Relaxed structures from a DFT study of the gas-phase ligand exchange SiCl4 + AlH3 → SiHCl3 + AlH2Cl

They can include metastable forms and fragments. Learned potentials proposed many of the starting structures.

An intermediate (1 Al, 4 Cl, 3 H and 1 Si atoms, singlet), relaxed in ωB97X-D3(BJ):
9
pbc="F F F"
Cl 0.362 -2.17 1.177
Si 1.016 -0.559 0.108
Cl 2.527 -1.486 -0.972
Cl 2.11 0.94 0.96
Cl -0.083 -0.072 -1.734
Al -1.49 0.823 -0.141
H -2.769 -0.085 -0.032
H -0.283 0.219 0.84
H -1.391 2.39 -0.205
